Relaxed surfaces of VSnB2O6 (R-3)

Miller indices refer to the conventional cell with roughly a = 4.8 Å, c = 15.1 Å. A slab's termination, or an adsorbate's site, needn't be the most stable one. Unless it was free, the lattice is the bulk crystal's, which may come from another functional.

A (0001) slab (12 B, 36 O, 6 Sn and 6 V atoms), relaxed in r2SCAN:
60
Lattice="4.7513 0 0 0 8.2296 0 0 0 29.6733" pbc="T T F"
Sn 2.366 6.869 7.404
O 3.109 0.208 8.603
O 3.366 5.447 8.63
O 0.607 6.743 8.641
O 0.966 1.201 8.669
B 2.324 1.372 8.689
B 4.749 5.476 8.699
O 2.917 2.578 8.79
O 0.745 4.384 8.825
V 2.351 4.044 9.747
V 0.025 0.07 9.754
O 4.061 1.527 11.125
O 1.354 2.743 11.139
B 4.732 2.739 11.105
O 4.021 3.922 11.143
O 1.72 5.664 11.125
B 2.394 6.864 11.1
O 3.777 6.877 11.086
O 1.7 8.056 11.107
Sn 2.365 1.374 12.326
Sn 0.01 5.485 12.303
O 3.37 0.026 13.537
O 0.709 1.175 13.549
B 2.382 4.117 13.535
O 1.005 4.154 13.541
O 3.104 5.291 13.536
O 0.661 7.022 13.529
B 4.747 8.227 13.534
O 3.034 2.903 13.55
V 0.001 2.749 14.84
V 2.374 6.852 14.833
O 1.667 0.197 16.125
O 3.757 1.346 16.136
B 2.38 1.374 16.139
O 1.714 2.579 16.144
O 4.023 4.31 16.137
O 1.37 5.447 16.133
B 4.745 5.484 16.138
O 4.093 6.698 16.123
Sn 0.011 8.227 17.347
Sn 2.366 4.116 17.37
O 0.656 3.936 18.548
O 3.105 5.679 18.531
O 1.021 6.858 18.534
O 3.066 8.073 18.549
O 0.676 1.544 18.567
O 3.35 2.724 18.587
B 4.733 2.737 18.574
B 2.395 6.861 18.568
V 2.351 1.301 19.919
V 0.025 5.556 19.927
O 1.629 5.214 20.851
O 4.211 7.021 20.885
O 1.41 0.17 21.006
O 1.769 2.855 21.033
B 2.377 4.123 20.975
O 3.761 4.152 21.042
B 0.052 8.228 20.985
O 4.018 1.161 21.069
Sn 0.009 2.731 22.269

A (11-20) slab (12 B, 36 O, 6 Sn and 6 V atoms), relaxed in r2SCAN:
60
Lattice="5.7362 0 0 1.8006 7.2275 0 0 0 28.4377" pbc="T T F"
O 1.186 1.185 7.491
O 5.24 2.82 7.683
O 3.095 5.347 7.689
Sn 4.503 7.119 7.819
B 6.116 1.927 8.243
V 3.758 3.551 8.435
B 2.015 5.398 8.54
O 1.814 4.118 9.046
O 7.036 6.46 8.988
O 3.334 1.877 9.335
O 6.138 1.811 9.688
O 4.782 4.418 10.01
O 3.692 6.556 10.058
V 1.858 7.227 10.615
B 3.298 1.806 10.673
Sn 6.584 3.55 10.686
B 4.243 5.499 10.695
O 3.917 0.75 11.359
O 2.658 2.785 11.431
O 1.361 5.381 11.642
O 4.278 5.454 12.081
O 1.019 0.752 12.361
O 5.617 2.858 12.36
Sn 2.886 0.01 13.011
B 0.466 1.821 13.043
B 7.054 5.4 13.023
V 3.742 3.62 13.053
O 1.859 4.357 13.744
O 6.49 6.465 13.69
O 3.285 1.775 14.022
O 0.485 1.841 14.416
O 4.817 4.378 14.749
O 3.712 6.486 14.695
B 3.304 1.795 15.395
Sn 6.621 3.606 15.428
B 4.253 5.443 15.415
V 1.828 7.223 15.385
O 3.89 0.757 16.078
O 2.751 2.863 16.077
O 7.029 5.389 16.357
O 4.21 5.462 16.796
O 1.112 0.83 17.007
O 5.589 2.866 17.079
B 7.064 5.344 17.744
Sn 2.923 0.066 17.753
B 0.472 1.81 17.765
V 3.713 3.616 17.824
O 1.879 4.286 18.38
O 6.526 6.425 18.428
O 3.369 1.805 18.75
O 0.436 1.738 19.104
O 3.757 6.725 19.392
O 4.27 4.383 19.451
B 3.556 5.445 19.898
V 5.748 0.064 20.003
B 3.39 1.689 20.195
Sn 1.068 3.724 20.619
O 2.476 5.497 20.749
O 4.266 0.795 20.755
O 2.585 2.431 20.947

A (21-34) slab (16 B, 48 O, 8 Sn and 8 V atoms), relaxed in r2SCAN:
80
Lattice="5.7362 0 0 1.8006 11.9389 0 0 0 26.2226" pbc="T T F"
O 1.39 4.225 7.271
O 0.998 6.537 7.704
Sn 1.033 2.278 7.795
B 1.411 5.292 8.072
V 1.916 8.028 8.249
O 6.458 9.739 8.202
O 3.605 7.193 8.335
O 3.007 9.812 8.403
B 1.836 10.564 8.539
O 2.948 0.033 8.774
O 2.869 2.363 9.031
O 1.799 11.8 9.047
O 1.944 5.124 9.398
B 3.251 1.123 9.497
B 4.286 7.123 9.483
Sn 4.755 10.115 9.468
O 5.616 3.091 9.624
V 3.77 4.112 9.585
O 4.849 5.921 9.923
O 1.432 7.878 10.241
O 4.43 8.238 10.316
O 3.86 1.017 10.768
B 0.457 2.988 10.849
O 6.442 10.125 10.788
Sn 0.911 5.946 10.939
V 7.512 11.905 10.975
B 7.067 8.949 11.108
O 3.627 10.848 11.154
O 1.052 1.788 11.262
O 3.314 3.776 11.587
O 6.208 4.068 11.732
O 2.715 6.052 11.991
Sn 2.86 1.875 12.323
B 3.281 4.879 12.42
V 3.8 7.871 12.407
O 1.908 8.846 12.351
B 4.226 10.82 12.388
O 5.66 6.838 12.544
O 4.807 9.675 12.887
O 7.077 11.626 13.038
O 2.422 0.017 13.182
O 4.692 1.967 13.332
O 3.839 4.805 13.675
B 5.273 0.823 13.831
V 5.699 3.772 13.812
B 6.218 6.764 13.799
O 1.854 2.797 13.868
Sn 6.639 9.767 13.897
O 1.047 5.591 14.228
O 3.291 7.574 14.487
O 6.185 7.867 14.632
O 2.711 9.855 14.957
O 0.135 0.794 15.065
B 2.431 2.694 15.112
V 3.787 11.677 15.244
Sn 2.851 5.697 15.281
O 3.057 1.517 15.431
B 3.306 8.654 15.371
O 5.639 10.625 15.452
O 5.069 3.404 15.903
O 2.331 3.765 15.978
O 4.65 5.721 16.296
V 5.729 7.53 16.635
O 3.883 8.552 16.595
B 5.212 4.519 16.736
B 6.248 10.519 16.723
Sn 4.744 1.527 16.752
O 1.819 6.519 16.822
O 6.63 9.279 17.189
O 3.764 11.782 17.172
O 6.551 11.609 17.445
B 1.927 1.079 17.68
O 0.755 1.83 17.816
O 5.893 4.449 17.884
O 3.041 1.903 18.018
V 1.847 3.615 17.97
B 2.352 6.351 18.147
Sn 2.73 9.365 18.424
O 2.764 5.105 18.515
O 2.374 7.418 18.948

A (01-12) slab (8 B, 24 O, 4 Sn and 4 V atoms), relaxed in r2SCAN:
40
Lattice="4.7513 0 0 0 5.7362 0 0 0 31.1237" pbc="T T F"
O 3.762 5.456 8.774
B 0.345 5.475 9.049
O 1.128 0.88 9.22
O 1.053 4.332 9.354
Sn 4.415 2.574 9.506
V 2.509 5.484 10.158
O 3.926 0.867 11.11
O 3.018 3.888 11.146
O 1.349 0.337 12.009
B 4.716 0.334 12.06
O 0.953 3.195 12.145
B 2.316 3.235 12.099
O 3.053 2.59 13.122
O 4.101 5.492 13.184
Sn 2.366 0.76 13.742
V 0.016 3.601 13.754
O 1.692 4.68 14.54
O 0.687 1.772 14.555
O 3.349 1.174 15.567
B 4.729 1.161 15.569
B 2.389 4.07 15.559
O 3.77 4.058 15.561
O 0.674 0.551 16.589
O 1.679 3.459 16.574
V 2.351 1.63 17.374
Sn 0.002 4.471 17.386
O 3.018 5.475 17.944
O 4.065 2.642 18.006
B 0.051 1.996 19.028
O 1.414 2.036 18.981
O 1.019 4.893 19.119
B 2.403 4.897 19.069
O 4.101 1.343 19.981
O 3.192 4.365 20.019
V 4.611 5.484 20.97
Sn 2.705 2.657 21.624
O 1.316 0.902 21.774
O 1.241 4.354 21.91
B 2.024 5.495 22.08
O 3.359 5.515 22.355

A (10-11) slab (12 B, 36 O, 6 Sn and 6 V atoms), relaxed in r2SCAN:
60
Lattice="5.7362 0 0 1.8006 8.6494 0 0 0 26.4708" pbc="T T F"
O 4.02 6.824 6.942
Sn 4.684 4.56 7.094
O 3.371 0.619 7.832
O 1.059 4.689 7.778
O 6.586 7.108 8.113
O 3.234 3.02 8.311
V 4.765 7.456 8.253
B 2.86 1.698 8.37
B 1.315 5.895 8.419
O 4.638 5.571 9.046
O 1.694 1.617 9.248
V 1.789 3.682 9.475
O 2.079 5.64 9.569
O 3.654 7.999 9.956
B 4.982 5.017 10.234
B 1.546 0.66 10.254
O 5.765 3.904 10.289
Sn 4.651 1.999 11.019
O 2.758 3.316 11.166
Sn 2.667 6.597 11.24
O 6.684 7.627 11.209
O 4.493 5.564 11.411
O 1.081 1.072 11.455
B 6.001 7.967 12.321
O 3.539 0.517 12.399
B 2.238 3.727 12.363
O 1.672 5.016 12.386
O 5.133 3.032 12.965
O 3.194 7.49 13.013
V 5.545 5.135 13.189
V 1.831 0.834 13.259
O 5.984 7.129 13.436
O 2.243 2.936 13.484
O 3.838 5.452 14.049
O 5.705 0.953 14.063
B 5.139 2.242 14.086
B 3.177 6.651 14.128
O 2.884 0.405 15.038
O 6.296 4.897 14.994
O 2.493 6.991 15.24
Sn 6.511 8.021 15.208
O 4.619 2.652 15.283
Sn 2.726 3.97 15.43
B 2.395 0.951 16.214
O 1.611 2.065 16.16
B 5.831 5.309 16.195
O 5.524 6.619 16.492
O 5.298 0.329 16.88
V 5.588 2.286 16.973
O 5.683 4.351 17.2
O 2.738 0.397 17.403
B 0.326 0.074 18.03
O 4.143 2.949 18.137
B 4.518 4.271 18.078
V 4.412 7.162 18.196
O 2.591 7.51 18.336
O 4.007 5.35 18.617
O 0.581 1.279 18.67
Sn 2.693 1.408 19.354
O 5.157 7.795 19.507

A (10-10) slab (16 B, 48 O, 8 Sn and 8 V atoms), relaxed in r2SCAN:
80
Lattice="4.7513 0 0 0 15.1133 0 0 0 24.5488" pbc="T T F"
Sn 0.014 12.752 7.225
O 3.645 1.995 7.421
O 1.035 3.153 7.43
O 3.585 10.479 7.391
O 1.007 9.311 7.52
O 1.879 13.625 7.645
V 4.707 4.948 7.717
O 2.946 5.776 7.72
B 0.186 2.093 7.79
B 4.446 9.5 7.794
O 0.793 1.264 8.734
O 3.8 8.666 8.739
V 2.224 10.045 8.724
B 2.346 6.18 8.843
O 0.946 6.343 8.844
B 2.471 13.849 8.807
Sn 2.414 2.543 8.896
O 3.852 13.966 8.887
O 0.742 11.449 9.034
O 4.003 3.847 9.271
O 1.746 13.938 10.033
O 3.007 6.349 10.071
O 3.354 11.389 10.129
V 0.042 0.012 10.201
Sn 4.688 7.554 10.182
B 4.743 11.424 10.158
O 1.405 3.781 10.276
O 3.121 1.339 10.427
B 0.034 3.784 10.394
O 1.564 8.861 10.431
O 0.637 11.432 11.394
Sn 2.341 12.62 11.465
O 1.033 1.299 11.621
B 2.412 1.3 11.617
O 4.137 3.765 11.597
V 2.408 5.053 11.649
B 2.32 8.79 11.588
O 3.697 8.775 11.553
O 0.696 6.347 11.73
O 4.027 13.858 11.74
O 3.107 1.256 12.805
O 1.687 8.767 12.814
V 4.727 10.061 12.895
O 2.997 11.349 12.947
O 1.351 13.815 12.923
B 4.722 13.814 12.927
B 0.063 6.324 12.956
O 3.437 6.339 12.99
Sn 0.042 2.493 13.08
O 1.746 3.682 13.15
O 0.819 6.253 14.112
O 4.014 13.774 14.118
B 2.349 11.33 14.15
O 0.978 11.333 14.268
V 2.341 15.102 14.344
B 2.391 3.689 14.386
O 3.78 3.724 14.416
Sn 2.446 7.56 14.361
O 0.637 1.176 14.511
O 4.128 8.765 14.473
O 3.131 11.266 15.273
O 1.64 3.665 15.509
Sn 4.72 12.57 15.649
O 3.283 1.148 15.658
B 4.664 1.265 15.738
O 1.437 8.77 15.7
B 0.037 8.933 15.701
V 0.158 5.069 15.819
O 3.333 6.446 15.804
O 1.59 13.849 15.811
B 2.687 5.613 16.75
O 4.188 9.337 16.825
V 2.427 10.165 16.828
B 2.197 13.02 16.754
O 0.504 1.49 16.899
O 1.375 5.802 17.024
O 1.349 11.96 17.114
O 3.489 13.119 17.124
O 3.549 4.635 17.155
Sn 2.369 2.363 17.319

A (31-42) slab (20 B, 60 O, 10 Sn and 10 V atoms), relaxed in r2SCAN:
100
Lattice="5.7362 0 0 -2.1349 15.2159 0 0 0 27.7547" pbc="T T F"
O 0.694 11.22 7.313
Sn 2.483 10.217 7.434
O -0.771 12.966 7.962
B 0.03 11.884 8.255
O 5.064 0.254 8.748
O 3.915 8.613 8.91
V 3.533 13.545 8.911
O 1.582 8.935 8.954
O 3.024 11.608 9.224
Sn 0.702 1.946 9.447
B 3.946 0.058 9.542
O 4.9 3.258 9.529
B 2.699 8.308 9.475
O 0.093 11.426 9.614
O 1.567 13.892 9.572
V -0.313 9.316 9.904
O 3.318 4.839 10.249
O 3.257 0.93 10.298
B 4.166 3.79 10.498
B 3.073 11.232 10.534
O -0.121 7.567 10.577
O -1.166 13.917 10.646
O 2.575 7.513 10.654
O 3.726 10.091 10.972
Sn 0.627 12.872 11.01
V 1.901 5.457 11.183
O -0.054 0.766 11.339
O 1.418 3.575 11.531
O 2.479 12.029 11.498
B -1.66 14.773 11.635
B -0.517 7.088 11.744
O 4.234 3.267 11.837
O 0.916 9.74 11.771
V 3.834 1.23 12.102
O -0.056 5.812 12.078
Sn 2.735 8.795 12.247
O -0.27 11.725 12.439
O 1.173 14.351 12.474
B 1.396 3 12.743
O 4.512 7.834 12.7
B 0.324 10.511 12.738
O -1.615 14.322 12.939
O 1.959 1.746 13.01
O 2.84 5.554 12.999
V 3.59 12.265 13.288
Sn 4.675 4.556 13.367
O 1.713 7.56 13.567
O 3.121 10.223 13.705
O 0.77 3.652 13.823
B 1.16 13.964 13.792
O 4.809 1.46 13.936
B 2.283 6.364 13.967
O 0.323 10.105 14.054
O 1.73 12.768 14.192
Sn 0.903 0.556 14.392
V -0.147 8.062 14.471
O 3.62 3.366 14.749
O -0.678 6.006 14.82
O 0.604 14.774 14.76
B 4.183 2.111 15.016
B 3.12 9.817 15.021
O -1.069 12.494 15.059
O 2.27 5.977 15.285
O 3.714 8.603 15.32
Sn 0.709 11.533 15.512
V 1.744 3.882 15.657
O 3.5 14.516 15.681
O 1.344 1.845 15.922
O 2.528 10.587 15.988
B -1.776 13.24 16.015
B -0.633 5.555 16.124
O 4.161 1.537 16.228
O 0.965 8.298 16.261
O -0.103 4.346 16.42
V 1.542 14.871 16.576
Sn 2.816 7.456 16.749
O -0.283 10.236 16.787
O 4.609 6.41 17.113
O 0.869 12.815 17.105
B 0.37 9.095 17.224
O 3.565 12.761 17.182
B 1.412 1.322 17.261
O 2.26 0.273 17.51
O 2.322 4.182 17.461
V 3.757 11.011 17.855
O 3.351 8.902 18.145
O 0.679 1.855 18.231
B 1.633 5.054 18.218
O 1.877 6.436 18.187
Sn 4.877 3.167 18.312
B 0.744 12.02 18.284
O 0.419 8.72 18.535
V -0.089 6.783 18.848
O 1.862 11.392 18.805
O -0.472 11.715 18.848
O 0.515 4.858 19.011
B 3.413 8.444 19.504
O 4.214 7.362 19.797
Sn 0.961 10.111 20.325
O 2.749 9.107 20.446

A (10-12) slab (20 B, 60 O, 10 Sn and 10 V atoms), relaxed in r2SCAN:
100
Lattice="4.7513 0 0 0 17.2086 0 0 0 28.6347" pbc="T T F"
O 1.855 1.612 7.358
Sn 0.054 0.512 7.466
B 2.475 2.248 8.34
O 3.863 2.33 8.387
O 3.63 15.788 8.646
O 3.312 5.063 8.659
V 0.003 3.987 9.058
O 1.056 14.817 9.293
O 1.738 2.834 9.409
O 1.104 5.584 9.395
Sn 4.675 7.705 9.394
B 4.497 15.115 9.458
B 2.458 5.592 9.589
O 0.787 0.203 9.66
O 1.715 8.713 9.704
V 2.269 16.012 10.046
O 3.397 0.646 10.682
B 0.034 0.69 10.675
O 2.999 6.184 10.724
B 2.364 9.262 10.73
O 3.861 14.838 10.693
O 3.746 9.347 10.763
O 4.075 3.53 10.932
O 3.152 12.002 11.029
Sn 2.372 2.353 11.29
V 4.675 10.943 11.441
O 0.685 1.26 11.77
O 1.633 9.779 11.836
O 1.018 12.739 11.869
B 2.42 12.694 11.911
B 0.008 4.128 11.966
O 1.384 4.117 11.96
O 1.603 15.734 12.091
O 0.715 6.952 12.21
V 2.348 5.944 12.463
Sn 4.733 14.464 12.48
O 4.04 4.678 13.007
O 3.046 13.371 12.971
B 0.015 7.625 13.132
O 3.368 7.674 13.117
B 2.354 16.241 13.142
O 3.727 16.218 13.123
O 3.041 2.021 13.225
O 4.042 10.584 13.342
V 4.742 0.802 13.714
Sn 2.354 9.388 13.712
O 0.652 8.283 14.199
O 1.692 16.819 14.211
O 0.99 2.621 14.305
B 2.364 2.614 14.263
O 1.388 11.148 14.329
O 1.726 5.486 14.435
B 0.014 11.155 14.372
O 0.686 14.158 14.424
Sn 0.024 4.38 14.922
V 2.387 12.967 14.92
O 3.087 3.185 15.292
O 4.088 11.747 15.41
B 2.363 6.144 15.501
O 3.761 6.095 15.516
B 0.024 14.736 15.493
O 3.402 14.759 15.511
O 3.089 9.091 15.627
O 4.083 0.397 15.663
V 0.029 7.825 16.171
Sn 2.395 16.513 16.155
O 1.663 6.817 16.424
O 0.774 15.243 16.544
B 4.709 1.075 16.723
B 2.369 9.641 16.668
O 0.994 9.651 16.674
O 1.36 1.03 16.765
O 0.744 3.991 16.798
O 1.692 12.509 16.864
V 2.454 2.826 17.194
Sn 0.005 11.416 17.344
O 3.976 1.768 17.605
O 3.054 10.238 17.702
O 3.383 4.422 17.872
B 0.014 4.507 17.904
O 4.129 7.584 17.91
O 3.268 16.139 17.942
B 2.343 13.079 17.96
O 3.732 13.122 17.952
V 0.108 14.965 18.588
O 0.662 5.055 18.931
B 4.671 8.176 19.045
O 1.591 13.565 18.974
Sn 2.454 6.064 19.241
O 1.274 8.184 19.239
O 0.64 10.934 19.225
B 2.633 15.862 19.176
O 1.322 16.161 19.341
V 2.375 9.781 19.577
O 3.817 8.705 19.976
O 3.499 15.189 19.988
O 3.266 11.438 20.247
B 4.654 11.52 20.294
Sn 2.324 13.257 21.169
O 0.523 12.157 21.276

A (11-26) slab (12 B, 36 O, 6 Sn and 6 V atoms), relaxed in r2SCAN with the first 26 atoms held:
60
Lattice="7.4484 0 0 -3.0309 7.6511 0 0 0 26.9888" pbc="T T F"
O 2.5 4.12 11.312
O 1.653 6.348 11.277
B 5.297 5.049 11.734
B 1.636 5.074 11.798
O 4.433 6.003 12.221
O 5.28 3.775 12.256
O 6.189 0.946 12.465
V -0.257 2.849 12.63
Sn 3.467 2.849 12.63
O 0.745 4.751 12.796
O 1.653 1.922 13.005
O -0.53 7.345 13.04
B 1.636 0.648 13.527
B 5.297 0.623 13.462
O 4.433 1.577 13.949
O 2.249 7.001 13.984
O 3.158 4.172 14.193
Sn 0.436 6.074 14.359
V 4.16 6.074 14.359
O 0.745 0.325 14.524
O -1.378 5.147 14.733
O -0.53 2.919 14.768
B 2.266 3.848 15.19
B -1.394 3.873 15.255
O 2.249 2.575 15.712
O 1.402 4.803 15.677
O 1.221 4.858 8.552
B 1.598 6.126 8.942
Sn -0.857 4.034 9.002
O 1.829 2.268 9.083
O 0.645 7.079 9.119
O 3.016 6.095 9.191
V 2.721 3.87 9.285
O 4.479 3.147 9.597
O 5.694 1.137 9.714
B 0.946 1.862 10.033
B 4.653 1.882 10.11
O 0.937 0.516 10.437
O 0.103 2.807 10.589
O -1.241 5.405 10.748
V -0.196 7.234 10.818
Sn 3.485 7.33 10.811
O 3.753 1.464 11.113
O 0.15 7.459 15.876
Sn 0.417 1.592 16.177
V 4.099 1.688 16.171
O 5.144 3.518 16.24
O 3.8 6.116 16.4
O 5.996 0.756 16.552
B -0.751 7.041 16.879
B 2.956 7.06 16.956
O 1.24 0.134 17.275
O -0.577 5.776 17.393
V 1.182 5.053 17.704
O 0.887 2.828 17.798
O 3.257 1.843 17.87
O 2.074 6.654 17.906
B 2.304 2.797 18.047
Sn 4.76 4.888 17.986
O 2.681 4.065 18.437
